Relaxed structures from a DFT study of H2O adsorbed on Si-terminated NiSi2(111)

They can include metastable forms and reference structures, such as a clean host or a free molecule. Learned potentials proposed many of the starting structures, and made any amorphous part.

A slab (H2Ni36OSi72), relaxed in rev-vdW-DF2 with the first 54 atoms held:
111
Lattice="11.5344 0 0 -5.7672 9.9891 0 0 0 27.5" pbc="T T F"
Si 0 2.22 6
Si 3.845 2.22 6
Si 7.69 2.22 6
Si -1.922 5.55 6
Si 1.922 5.55 6
Si 5.767 5.55 6
Si -3.845 8.879 6
Si 0 8.879 6
Si 3.845 8.879 6
Ni 1.922 1.11 6.785
Ni 5.767 1.11 6.785
Ni 9.612 1.11 6.785
Ni 0 4.44 6.785
Ni 3.845 4.44 6.785
Ni 7.69 4.44 6.785
Ni -1.922 7.769 6.785
Ni 1.922 7.769 6.785
Ni 5.767 7.769 6.785
Si 0 0 7.57
Si 3.845 0 7.57
Si 7.69 0 7.57
Si -1.922 3.33 7.57
Si 1.922 3.33 7.57
Si 5.767 3.33 7.57
Si -3.845 6.659 7.57
Si 0 6.659 7.57
Si 3.845 6.659 7.57
Si 1.922 1.11 9.139
Si 5.767 1.11 9.139
Si 9.612 1.11 9.139
Si 0 4.44 9.139
Si 3.845 4.44 9.139
Si 7.69 4.44 9.139
Si -1.922 7.769 9.139
Si 1.922 7.769 9.139
Si 5.767 7.769 9.139
Ni 0 0 9.924
Ni 3.845 0 9.924
Ni 7.69 0 9.924
Ni -1.922 3.33 9.924
Ni 1.922 3.33 9.924
Ni 5.767 3.33 9.924
Ni -3.845 6.659 9.924
Ni 0 6.659 9.924
Ni 3.845 6.659 9.924
Si 0 2.22 10.709
Si 3.845 2.22 10.709
Si 7.69 2.22 10.709
Si -1.922 5.55 10.709
Si 1.922 5.55 10.709
Si 5.767 5.55 10.709
Si -3.845 8.879 10.709
Si 0 8.879 10.709
Si 3.845 8.879 10.709
Si -1.884 3.307 12.273
Si 1.956 3.312 12.271
Si 5.804 3.312 12.271
Si -3.811 6.636 12.271
Si 0.034 6.639 12.271
Si 3.878 6.64 12.274
Si -5.735 9.968 12.271
Si -1.891 9.971 12.272
Si 1.957 9.97 12.271
Ni 0.043 2.195 13.071
Ni 3.882 2.204 13.057
Ni 7.731 2.199 13.066
Ni -1.884 5.523 13.065
Ni 1.957 5.529 13.066
Ni 5.804 5.528 13.066
Ni -3.812 8.855 13.057
Ni 0.037 8.857 13.064
Ni 3.879 8.859 13.066
Si 5.807 1.089 13.838
Si 3.883 4.42 13.85
Si -1.885 7.745 13.837
Si 1.963 7.746 13.848
Si 5.803 7.746 13.85
Si 1.97 1.082 13.859
Si 9.655 1.087 13.853
Si 0.041 4.414 13.853
Si 7.728 4.417 13.853
Si 3.9 2.219 15.432
Si 7.743 2.185 15.443
Si -1.866 5.519 15.442
Si 1.971 5.517 15.447
Si 5.825 5.516 15.447
Si -3.817 8.832 15.433
Si 0.069 8.839 15.439
Si 3.897 8.853 15.447
Si 0.069 2.18 15.451
Ni 5.814 1.081 16.142
Ni -1.874 7.742 16.14
Ni 1.998 1.066 16.173
Ni 9.671 1.079 16.163
Ni 0.056 4.403 16.163
Ni 3.897 4.417 16.162
Ni 7.746 4.407 16.164
Ni 1.977 7.737 16.158
Ni 5.812 7.735 16.162
Si -1.857 9.95 16.825
Si -1.867 3.297 16.866
Si 1.982 3.291 16.9
Si 5.817 3.292 16.895
Si -3.788 6.634 16.895
Si 0.046 6.629 16.896
Si 3.895 6.63 16.875
Si -5.704 9.956 16.9
Si 1.971 9.963 16.897
O -1.413 9.678 18.889
H 5.256 0.076 18.975
H -1.299 8.701 18.956

A slab (H2Ni36OSi72), relaxed in rev-vdW-DF2 with the first 54 atoms held:
111
Lattice="11.5344 0 0 -5.7672 9.9891 0 0 0 27.5" pbc="T T F"
Si 0 2.22 6
Si 3.845 2.22 6
Si 7.69 2.22 6
Si -1.922 5.55 6
Si 1.922 5.55 6
Si 5.767 5.55 6
Si -3.845 8.879 6
Si 0 8.879 6
Si 3.845 8.879 6
Ni 1.922 1.11 6.785
Ni 5.767 1.11 6.785
Ni 9.612 1.11 6.785
Ni 0 4.44 6.785
Ni 3.845 4.44 6.785
Ni 7.69 4.44 6.785
Ni -1.922 7.769 6.785
Ni 1.922 7.769 6.785
Ni 5.767 7.769 6.785
Si 0 0 7.57
Si 3.845 0 7.57
Si 7.69 0 7.57
Si -1.922 3.33 7.57
Si 1.922 3.33 7.57
Si 5.767 3.33 7.57
Si -3.845 6.659 7.57
Si 0 6.659 7.57
Si 3.845 6.659 7.57
Si 1.922 1.11 9.139
Si 5.767 1.11 9.139
Si 9.612 1.11 9.139
Si 0 4.44 9.139
Si 3.845 4.44 9.139
Si 7.69 4.44 9.139
Si -1.922 7.769 9.139
Si 1.922 7.769 9.139
Si 5.767 7.769 9.139
Ni 0 0 9.924
Ni 3.845 0 9.924
Ni 7.69 0 9.924
Ni -1.922 3.33 9.924
Ni 1.922 3.33 9.924
Ni 5.767 3.33 9.924
Ni -3.845 6.659 9.924
Ni 0 6.659 9.924
Ni 3.845 6.659 9.924
Si 0 2.22 10.709
Si 3.845 2.22 10.709
Si 7.69 2.22 10.709
Si -1.922 5.55 10.709
Si 1.922 5.55 10.709
Si 5.767 5.55 10.709
Si -3.845 8.879 10.709
Si 0 8.879 10.709
Si 3.845 8.879 10.709
Si -1.889 3.311 12.271
Si 1.957 3.311 12.272
Si 5.801 3.317 12.273
Si -3.809 6.639 12.27
Si 0.034 6.639 12.273
Si 3.878 6.639 12.271
Si -5.734 9.968 12.273
Si -1.885 9.972 12.271
Si 1.953 9.971 12.271
Ni 0.037 2.2 13.064
Ni 3.886 2.203 13.065
Ni 7.723 2.203 13.064
Ni -1.886 5.527 13.066
Ni 1.96 5.526 13.066
Ni 5.805 5.537 13.072
Ni -3.803 8.857 13.057
Ni 0.036 8.858 13.067
Ni 3.876 8.856 13.057
Si 1.964 1.087 13.838
Si 9.649 1.087 13.838
Si 0.039 4.42 13.849
Si -1.881 7.744 13.849
Si 5.807 1.087 13.852
Si 3.886 4.421 13.853
Si 7.727 4.42 13.853
Si 1.959 7.744 13.85
Si 5.807 7.757 13.858
Si 0.056 2.203 15.44
Si 3.897 2.187 15.443
Si 7.748 2.187 15.443
Si -1.869 5.51 15.447
Si 1.981 5.511 15.448
Si -3.762 8.831 15.432
Si 3.873 8.831 15.433
Si 0.056 8.851 15.447
Si 5.823 5.533 15.45
Ni 1.978 1.067 16.141
Ni 9.668 1.067 16.142
Ni 5.823 1.078 16.165
Ni 0.056 4.405 16.16
Ni 3.905 4.409 16.163
Ni 7.742 4.409 16.163
Ni -1.858 7.729 16.16
Ni 1.971 7.729 16.162
Ni 5.824 7.76 16.172
Si -5.711 9.968 16.826
Si -1.87 3.288 16.899
Si 1.98 3.288 16.899
Si 5.823 3.297 16.866
Si -3.793 6.634 16.898
Si 0.056 6.621 16.875
Si 3.904 6.635 16.9
Si -1.872 9.955 16.894
Si 1.984 9.954 16.895
O 0.048 0.498 18.887
H 0.836 1.083 18.97
H 10.796 1.087 18.961

A slab (H2Ni36OSi72), relaxed in rev-vdW-DF2 with the first 54 atoms held:
111
Lattice="11.5344 0 0 -5.7672 9.9891 0 0 0 27.5" pbc="T T F"
Si 0 2.22 6
Si 3.845 2.22 6
Si 7.69 2.22 6
Si -1.922 5.55 6
Si 1.922 5.55 6
Si 5.767 5.55 6
Si -3.845 8.879 6
Si 0 8.879 6
Si 3.845 8.879 6
Ni 1.922 1.11 6.785
Ni 5.767 1.11 6.785
Ni 9.612 1.11 6.785
Ni 0 4.44 6.785
Ni 3.845 4.44 6.785
Ni 7.69 4.44 6.785
Ni -1.922 7.769 6.785
Ni 1.922 7.769 6.785
Ni 5.767 7.769 6.785
Si 0 0 7.57
Si 3.845 0 7.57
Si 7.69 0 7.57
Si -1.922 3.33 7.57
Si 1.922 3.33 7.57
Si 5.767 3.33 7.57
Si -3.845 6.659 7.57
Si 0 6.659 7.57
Si 3.845 6.659 7.57
Si 1.922 1.11 9.139
Si 5.767 1.11 9.139
Si 9.612 1.11 9.139
Si 0 4.44 9.139
Si 3.845 4.44 9.139
Si 7.69 4.44 9.139
Si -1.922 7.769 9.139
Si 1.922 7.769 9.139
Si 5.767 7.769 9.139
Ni 0 0 9.924
Ni 3.845 0 9.924
Ni 7.69 0 9.924
Ni -1.922 3.33 9.924
Ni 1.922 3.33 9.924
Ni 5.767 3.33 9.924
Ni -3.845 6.659 9.924
Ni 0 6.659 9.924
Ni 3.845 6.659 9.924
Si 0 2.22 10.709
Si 3.845 2.22 10.709
Si 7.69 2.22 10.709
Si -1.922 5.55 10.709
Si 1.922 5.55 10.709
Si 5.767 5.55 10.709
Si -3.845 8.879 10.709
Si 0 8.879 10.709
Si 3.845 8.879 10.709
Si -1.89 3.309 12.271
Si 1.955 3.311 12.272
Si 5.802 3.311 12.271
Si -3.806 6.637 12.273
Si 0.034 6.642 12.271
Si 3.882 6.641 12.271
Si -5.733 9.966 12.271
Si -1.888 9.968 12.271
Si 1.956 9.97 12.274
Ni 0.033 2.195 13.057
Ni 3.882 2.198 13.064
Ni 7.724 2.2 13.066
Ni -1.879 5.524 13.071
Ni 1.96 5.533 13.057
Ni 5.809 5.529 13.066
Ni -3.806 8.853 13.066
Ni 0.035 8.859 13.066
Ni 3.882 8.858 13.066
Si 1.961 1.085 13.838
Si 5.808 1.086 13.848
Si 9.648 1.086 13.85
Si 3.885 4.419 13.838
Si 1.961 7.75 13.85
Si 0.049 4.412 13.859
Si 7.733 4.417 13.853
Si -1.881 7.743 13.853
Si 5.806 7.747 13.853
Si 0.028 2.172 15.432
Si 3.915 2.179 15.439
Si 7.742 2.194 15.447
Si 1.978 5.549 15.432
Si 5.821 5.515 15.443
Si -3.788 8.85 15.443
Si 0.049 8.847 15.448
Si 3.904 8.845 15.447
Si -1.853 5.509 15.451
Ni 1.971 1.083 16.141
Ni 3.893 4.411 16.141
Ni 5.823 1.078 16.158
Ni 9.658 1.075 16.161
Ni 0.077 4.395 16.172
Ni 7.75 4.409 16.163
Ni -1.866 7.732 16.163
Ni 1.976 7.747 16.161
Ni 5.825 7.736 16.164
Si 1.989 3.291 16.824
Si -1.858 3.297 16.9
Si 5.817 3.304 16.897
Si -3.789 6.627 16.866
Si 0.061 6.62 16.9
Si 3.896 6.622 16.895
Si -5.709 9.964 16.895
Si -1.876 9.959 16.897
Si 1.974 9.96 16.874
O 2.433 3.037 18.889
H 2.551 2.062 18.968
H 3.332 3.431 18.97

A slab (H2Ni36OSi72), relaxed in rev-vdW-DF2 with the first 54 atoms held:
111
Lattice="11.5344 0 0 -5.7672 9.9891 0 0 0 27.5" pbc="T T F"
Si 0 2.22 6
Si 3.845 2.22 6
Si 7.69 2.22 6
Si -1.922 5.55 6
Si 1.922 5.55 6
Si 5.767 5.55 6
Si -3.845 8.879 6
Si 0 8.879 6
Si 3.845 8.879 6
Ni 1.922 1.11 6.785
Ni 5.767 1.11 6.785
Ni 9.612 1.11 6.785
Ni 0 4.44 6.785
Ni 3.845 4.44 6.785
Ni 7.69 4.44 6.785
Ni -1.922 7.769 6.785
Ni 1.922 7.769 6.785
Ni 5.767 7.769 6.785
Si 0 0 7.57
Si 3.845 0 7.57
Si 7.69 0 7.57
Si -1.922 3.33 7.57
Si 1.922 3.33 7.57
Si 5.767 3.33 7.57
Si -3.845 6.659 7.57
Si 0 6.659 7.57
Si 3.845 6.659 7.57
Si 1.922 1.11 9.139
Si 5.767 1.11 9.139
Si 9.612 1.11 9.139
Si 0 4.44 9.139
Si 3.845 4.44 9.139
Si 7.69 4.44 9.139
Si -1.922 7.769 9.139
Si 1.922 7.769 9.139
Si 5.767 7.769 9.139
Ni 0 0 9.924
Ni 3.845 0 9.924
Ni 7.69 0 9.924
Ni -1.922 3.33 9.924
Ni 1.922 3.33 9.924
Ni 5.767 3.33 9.924
Ni -3.845 6.659 9.924
Ni 0 6.659 9.924
Ni 3.845 6.659 9.924
Si 0 2.22 10.709
Si 3.845 2.22 10.709
Si 7.69 2.22 10.709
Si -1.922 5.55 10.709
Si 1.922 5.55 10.709
Si 5.767 5.55 10.709
Si -3.845 8.879 10.709
Si 0 8.879 10.709
Si 3.845 8.879 10.709
Si -1.889 3.309 12.272
Si 1.956 3.306 12.271
Si 5.802 3.31 12.273
Si -3.812 6.64 12.271
Si 0.035 6.641 12.273
Si 3.88 6.638 12.27
Si -5.739 9.966 12.273
Si -1.891 9.972 12.271
Si 1.956 9.971 12.271
Ni 0.034 2.193 13.065
Ni 3.881 2.199 13.067
Ni 7.728 2.199 13.066
Ni -1.887 5.528 13.065
Ni 1.962 5.525 13.057
Ni 5.805 5.529 13.066
Ni -3.814 8.859 13.064
Ni 0.036 8.864 13.057
Ni 3.874 8.853 13.072
Si 5.807 1.091 13.85
Si 0.041 4.415 13.838
Si 3.887 4.416 13.848
Si 7.726 4.416 13.849
Si -1.885 7.749 13.838
Si 1.962 1.087 13.852
Si 9.649 1.084 13.853
Si 1.952 7.741 13.858
Si 5.803 7.746 13.853
Si 0.054 2.191 15.443
Si 3.897 2.186 15.447
Si 7.752 2.189 15.448
Si -1.881 5.51 15.44
Si 2.006 5.501 15.431
Si 5.828 5.524 15.447
Si -3.787 8.845 15.442
Si 0.056 8.88 15.432
Si 3.886 8.839 15.451
Ni 0.065 4.414 16.142
Ni -1.857 7.742 16.142
Ni 1.978 1.077 16.165
Ni 5.826 1.088 16.162
Ni 9.668 1.074 16.163
Ni 3.912 4.405 16.16
Ni 7.747 4.409 16.16
Ni 1.958 7.725 16.173
Ni 5.819 7.739 16.163
Si 0.046 6.621 16.823
Si -1.858 3.301 16.899
Si 1.977 3.304 16.894
Si 5.828 3.301 16.875
Si -3.783 6.634 16.899
Si 3.893 6.627 16.898
Si 1.973 9.95 16.9
Si -5.712 9.957 16.866
Si -1.862 9.953 16.895
O -0.412 6.364 18.882
H -0.525 5.389 18.96
H -1.313 6.754 18.956

A slab (H2Ni36OSi72), relaxed in rev-vdW-DF2 with the first 54 atoms held:
111
Lattice="11.5344 0 0 -5.7672 9.9891 0 0 0 27.5" pbc="T T F"
Si 0 2.22 6
Si 3.845 2.22 6
Si 7.69 2.22 6
Si -1.922 5.55 6
Si 1.922 5.55 6
Si 5.767 5.55 6
Si -3.845 8.879 6
Si 0 8.879 6
Si 3.845 8.879 6
Ni 1.922 1.11 6.785
Ni 5.767 1.11 6.785
Ni 9.612 1.11 6.785
Ni 0 4.44 6.785
Ni 3.845 4.44 6.785
Ni 7.69 4.44 6.785
Ni -1.922 7.769 6.785
Ni 1.922 7.769 6.785
Ni 5.767 7.769 6.785
Si 0 0 7.57
Si 3.845 0 7.57
Si 7.69 0 7.57
Si -1.922 3.33 7.57
Si 1.922 3.33 7.57
Si 5.767 3.33 7.57
Si -3.845 6.659 7.57
Si 0 6.659 7.57
Si 3.845 6.659 7.57
Si 1.922 1.11 9.139
Si 5.767 1.11 9.139
Si 9.612 1.11 9.139
Si 0 4.44 9.139
Si 3.845 4.44 9.139
Si 7.69 4.44 9.139
Si -1.922 7.769 9.139
Si 1.922 7.769 9.139
Si 5.767 7.769 9.139
Ni 0 0 9.924
Ni 3.845 0 9.924
Ni 7.69 0 9.924
Ni -1.922 3.33 9.924
Ni 1.922 3.33 9.924
Ni 5.767 3.33 9.924
Ni -3.845 6.659 9.924
Ni 0 6.659 9.924
Ni 3.845 6.659 9.924
Si 0 2.22 10.709
Si 3.845 2.22 10.709
Si 7.69 2.22 10.709
Si -1.922 5.55 10.709
Si 1.922 5.55 10.709
Si 5.767 5.55 10.709
Si -3.845 8.879 10.709
Si 0 8.879 10.709
Si 3.845 8.879 10.709
Si -1.889 3.312 12.271
Si 1.95 3.307 12.273
Si 5.798 3.313 12.271
Si -3.81 6.64 12.273
Si 0.034 6.639 12.272
Si 3.879 6.636 12.271
Si -5.732 9.968 12.27
Si -1.89 9.97 12.271
Si 1.957 9.971 12.273
Ni 0.03 2.194 13.072
Ni 3.876 2.2 13.064
Ni 7.725 2.204 13.058
Ni -1.884 5.529 13.066
Ni 1.957 5.523 13.066
Ni 5.804 5.529 13.067
Ni -3.807 8.859 13.067
Ni 0.035 8.858 13.064
Ni 3.885 8.855 13.057
Si 5.805 1.09 13.837
Si -1.885 7.746 13.85
Si 1.963 7.745 13.838
Si 5.81 7.746 13.849
Si 1.958 1.087 13.853
Si 9.642 1.082 13.858
Si 0.037 4.414 13.853
Si 3.884 4.417 13.852
Si 7.73 4.421 13.85
Si 3.902 2.187 15.442
Si 7.745 2.22 15.433
Si -1.86 5.519 15.448
Si 1.977 5.521 15.443
Si 5.82 5.516 15.447
Si 0.043 8.841 15.44
Si 3.929 8.832 15.431
Si -3.784 8.854 15.447
Si 0.042 2.181 15.45
Ni 5.831 1.084 16.139
Ni 1.987 7.744 16.142
Ni 1.975 1.08 16.163
Ni 9.649 1.066 16.172
Ni 0.056 4.404 16.163
Ni 3.9 4.408 16.165
Ni 7.749 4.418 16.162
Ni -1.865 7.739 16.16
Ni 5.835 7.735 16.16
Si 1.968 9.952 16.825
Si -1.872 3.291 16.9
Si 1.978 3.299 16.866
Si 5.827 3.294 16.895
Si -3.784 6.631 16.875
Si 0.065 6.631 16.899
Si 3.9 6.634 16.894
Si -5.719 9.957 16.898
Si -1.86 9.965 16.898
H 6.364 0.122 18.946
O 1.496 9.714 18.883
H 1.374 8.741 18.974
